Relaxed surfaces of Zr2C (P-3m1)

Miller indices refer to the conventional cell with roughly a = 3.3 Å, c = 5.4 Å. A slab's termination, or an adsorbate's site, needn't be the most stable one. Unless it was free, the lattice is the bulk crystal's, which may come from another functional.

A (0001) slab (3 C and 6 Zr atoms), relaxed in PBEsol:
9
Lattice="3.2938 0 0 -1.6469 2.8525 0 0 0 28.3116" pbc="T T F"
Zr 1.647 0.951 7.543
C 0 0 8.757
Zr 0 1.902 10.037
Zr 1.647 0.951 12.893
C 0 0 14.156
Zr 0 1.902 15.418
Zr 1.647 0.951 18.275
C 0 0 19.554
Zr 0 1.902 20.769

A (01-13) slab (10 C and 20 Zr atoms), relaxed in PBEsol:
30
Lattice="3.2938 0 0 -1.6469 10.1165 0 0 0 29.8102" pbc="T T F"
Zr 1.647 1.393 7.618
C 1.647 10.059 8.101
Zr 0 8.678 8.715
Zr 0 3.874 9.055
C 1.647 2.418 9.578
Zr 0 0.905 10.218
Zr 1.647 6.319 10.585
C 0 4.831 11.092
Zr 1.647 3.347 11.67
Zr 0 8.708 12.033
C 1.647 7.235 12.639
Zr 0 5.745 13.198
Zr 0 1.015 13.584
C 0 9.655 14.142
Zr 1.647 8.178 14.701
Zr 1.647 3.422 15.109
C 0 1.946 15.668
Zr 1.647 0.469 16.226
Zr 0 5.856 16.612
C 1.647 4.365 17.172
Zr 0 2.893 17.777
Zr 1.647 8.253 18.14
C 0 6.77 18.718
Zr 1.647 5.282 19.226
Zr 1.647 0.579 19.592
C 1.647 9.183 20.232
Zr 0 7.726 20.756
Zr 0 2.923 21.096
C 1.647 1.541 21.709
Zr 0 0.091 22.192

A (01-12) slab (8 C and 16 Zr atoms), relaxed in PBEsol:
24
Lattice="3.2938 0 0 0 7.8523 0 0 0 29.2449" pbc="T T F"
Zr 1.647 1.527 7.623
C 0 7.835 7.784
Zr 1.647 6.36 8.116
Zr 0 3.614 9.505
C 1.647 2.063 9.752
Zr 0 0.468 10.058
Zr 1.647 5.704 11.378
C 0 4.146 11.694
Zr 1.647 2.578 11.973
Zr 0 7.777 13.38
C 1.647 6.221 13.638
Zr 0 4.667 13.904
Zr 1.647 1.988 15.341
C 0 0.435 15.607
Zr 1.647 6.731 15.865
Zr 0 4.078 17.272
C 1.647 2.51 17.551
Zr 0 0.951 17.867
Zr 1.647 6.187 19.187
C 0 4.592 19.493
Zr 1.647 3.041 19.74
Zr 0 0.295 21.129
C 1.647 6.673 21.461
Zr 0 5.129 21.622
